Relaxed structures: P4/nmm ThOTe(001) on Cmce Ba5Sb4(100)

5 cells of ThOTe(001) on 1 of Ba5Sb4(100), with [2-10] along [010]; the film is strained by −1.4% and −1.9% in the plane and +3.8% along its normal. The learned potential PET-MAD placed the film on the substrate, for up to three pairs of terminations. DFT then relaxed up to 6 Å on each side of the interface, with the rest of the substrate held and the rest of the film rigid, and the same atoms of each slab alone.

The interface (30 Ba, 30 O, 24 Sb, 30 Te and 30 Th atoms), relaxed in r2SCAN+rVV10:
144
Lattice="9.0642 0 0 0 9.1066 0 0 0 61.44" pbc="T T F"
Sb 9.062 -0.001 6.582
Sb 4.533 4.553 6.586
Ba 2.857 1.688 7.475
Ba 7.39 2.866 7.482
Ba 1.677 6.245 7.476
Ba 6.205 7.418 7.481
Sb 5.549 1.024 9.98
Sb 1.018 3.528 9.978
Sb 8.053 5.58 9.979
Sb 3.52 8.085 9.985
Ba 4.533 4.554 10.073
Ba 9.063 9.105 10.072
Ba 2.992 1.511 12.62
Ba 7.524 3.042 12.62
Ba 1.54 6.064 12.62
Ba 6.072 7.596 12.62
Sb 0 0 13.555
Sb 4.532 4.553 13.555
Sb 4.532 0 15.385
Sb 0 4.553 15.385
Ba 7.524 1.511 16.321
Ba 2.992 3.042 16.321
Ba 6.072 6.064 16.321
Ba 1.54 7.596 16.321
Ba 4.532 0 18.923
Sb 1.024 1.03 18.923
Sb 5.556 3.524 18.923
Ba 0 4.553 18.923
Sb 3.509 5.583 18.923
Sb 8.041 8.077 18.923
Ba 7.524 1.511 21.526
Ba 2.992 3.042 21.526
Ba 6.072 6.064 21.526
Ba 1.54 7.596 21.526
Sb 4.532 0 22.461
Sb 0 4.553 22.461
Sb 0 0 24.291
Sb 4.532 4.553 24.291
Ba 2.992 1.511 25.227
Ba 7.524 3.042 25.227
Ba 1.54 6.064 25.227
Ba 6.072 7.596 25.227
Ba 4.53 4.553 27.625
Ba 9.063 0 27.766
Sb 5.548 1.044 27.855
Sb 1.035 3.529 27.855
Sb 8.024 5.577 27.854
Sb 3.512 8.063 27.856
Ba 2.965 1.45 30.479
Ba 7.616 2.973 30.47
Ba 1.436 6.131 30.475
Ba 6.093 7.655 30.474
Sb 4.527 4.553 30.797
Sb 9.059 0 31.079
Te 6.179 0.994 33.212
Te 0.975 2.885 33.215
Te 8.067 6.222 33.215
Te 2.861 8.113 33.215
Te 4.519 4.554 33.516
Th 9.052 0 34.698
Th 3.586 1.801 35.038
Th 7.261 3.615 35.036
Th 1.779 5.492 35.037
Th 5.454 7.305 35.038
O 1.767 0.884 36.119
O 8.171 1.789 36.119
O 0.869 7.317 36.12
O 7.273 8.223 36.118
O 4.52 0 36.223
O 5.424 2.724 36.223
O 2.699 3.646 36.224
O 9.052 4.553 36.224
O 6.342 5.461 36.224
O 3.617 6.383 36.224
Th 6.36 0.905 37.58
Th 0.888 2.705 37.582
Th 4.519 4.553 37.626
Th 8.151 6.401 37.582
Th 2.679 8.201 37.58
Te 9.052 0 39.026
Te 3.613 1.821 39.026
Te 7.239 3.643 39.026
Te 1.801 5.464 39.026
Te 5.426 7.285 39.026
Te 6.33 0.911 41.293
Te 0.892 2.733 41.293
Te 4.517 4.554 41.293
Te 8.143 6.376 41.293
Te 2.704 8.197 41.293
Th 9.049 -0.001 42.831
Th 3.611 1.821 42.831
Th 7.236 3.642 42.831
Th 1.798 5.463 42.831
Th 5.423 7.285 42.831
O 4.52 0.001 44.138
O 1.8 0.909 44.137
O 8.145 1.822 44.138
O 5.426 2.731 44.137
O 2.707 3.643 44.138
O 9.052 4.552 44.137
O 6.332 5.465 44.138
O 3.613 6.373 44.137
O 0.894 7.286 44.138
O 7.239 8.195 44.137
Th 6.333 0.911 45.444
Th 0.894 2.733 45.444
Th 4.52 4.554 45.444
Th 8.146 6.375 45.444
Th 2.707 8.197 45.444
Te 9.052 0 46.982
Te 3.613 1.821 46.982
Te 7.239 3.643 46.982
Te 1.801 5.464 46.982
Te 5.426 7.285 46.982
Te 6.33 0.911 49.248
Te 0.892 2.733 49.248
Te 4.517 4.554 49.248
Te 8.143 6.376 49.248
Te 2.704 8.197 49.248
Th 9.047 -0.001 50.768
Th 3.609 1.821 50.768
Th 7.234 3.642 50.768
Th 1.796 5.463 50.768
Th 5.421 7.285 50.768
O 4.519 -0.001 52.064
O 1.801 0.908 52.065
O 8.144 1.82 52.064
O 5.426 2.729 52.065
O 2.706 3.642 52.064
O 9.052 4.551 52.065
O 6.331 5.463 52.064
O 3.614 6.372 52.065
O 0.893 7.284 52.064
O 7.239 8.194 52.065
Th 6.329 0.91 53.343
Th 0.891 2.731 53.343
Th 4.516 4.553 53.343
Th 8.142 6.374 53.343
Th 2.704 8.195 53.343
Te 3.611 1.818 54.923
Te 7.237 3.64 54.923
Te 1.799 5.461 54.923
Te 5.424 7.282 54.923
Te 9.05 9.104 54.923

The strained slab of P4/nmm ThOTe(001) alone (30 O, 30 Te and 30 Th atoms), relaxed in r2SCAN+rVV10:
90
Lattice="9.0642 0 0 0 9.1066 0 0 0 35.84" pbc="T T F"
Te 6.331 0.913 7.061
Te 0.892 2.734 7.061
Te 4.518 4.555 7.061
Te 8.144 6.377 7.061
Te 2.705 8.198 7.061
Th 9.05 0.002 8.677
Th 3.611 1.823 8.677
Th 7.237 3.644 8.677
Th 1.798 5.466 8.677
Th 5.424 7.287 8.677
O 4.518 0.002 9.973
O 1.799 0.912 9.971
O 8.144 1.823 9.973
O 5.425 2.734 9.972
O 2.705 3.644 9.973
O 9.05 4.555 9.972
O 6.331 5.466 9.973
O 3.612 6.376 9.972
O 0.892 7.287 9.973
O 7.238 8.198 9.971
Th 6.33 0.912 11.277
Th 0.892 2.734 11.277
Th 4.518 4.555 11.277
Th 8.143 6.376 11.277
Th 2.705 8.198 11.277
Te 9.05 0.002 12.81
Te 3.612 1.823 12.81
Te 7.237 3.644 12.81
Te 1.799 5.466 12.81
Te 5.424 7.287 12.81
Te 6.328 0.913 15.077
Te 0.89 2.735 15.077
Te 4.516 4.556 15.077
Te 8.141 6.377 15.077
Te 2.703 8.198 15.077
Th 9.047 0.001 16.615
Th 3.609 1.822 16.615
Th 7.235 3.644 16.615
Th 1.796 5.465 16.615
Th 5.422 7.286 16.615
O 4.518 0.002 17.922
O 1.798 0.911 17.921
O 8.143 1.824 17.922
O 5.424 2.732 17.921
O 2.705 3.645 17.922
O 9.05 4.554 17.921
O 6.331 5.466 17.922
O 3.611 6.375 17.921
O 0.892 7.288 17.922
O 7.237 8.196 17.921
Th 6.331 0.913 19.227
Th 0.893 2.734 19.227
Th 4.518 4.555 19.227
Th 8.144 6.377 19.227
Th 2.705 8.198 19.227
Te 9.05 0.002 20.766
Te 3.612 1.823 20.766
Te 7.237 3.644 20.766
Te 1.799 5.466 20.766
Te 5.424 7.287 20.766
Te 6.328 0.913 23.032
Te 0.89 2.735 23.032
Te 4.516 4.556 23.032
Te 8.141 6.377 23.032
Te 2.703 8.198 23.032
Th 9.045 0.001 24.552
Th 3.607 1.822 24.552
Th 7.232 3.644 24.552
Th 1.794 5.465 24.552
Th 5.42 7.286 24.552
O 4.517 0.001 25.848
O 1.799 0.91 25.849
O 8.142 1.822 25.848
O 5.425 2.731 25.849
O 2.704 3.643 25.848
O 9.05 4.552 25.849
O 6.33 5.465 25.848
O 3.612 6.374 25.849
O 0.891 7.286 25.848
O 7.237 8.195 25.849
Th 6.327 0.912 27.127
Th 0.889 2.733 27.127
Th 4.515 4.554 27.127
Th 8.14 6.376 27.127
Th 2.702 8.197 27.127
Te 3.61 1.82 28.706
Te 7.235 3.641 28.706
Te 1.797 5.462 28.706
Te 5.423 7.284 28.706
Te 9.048 9.105 28.706
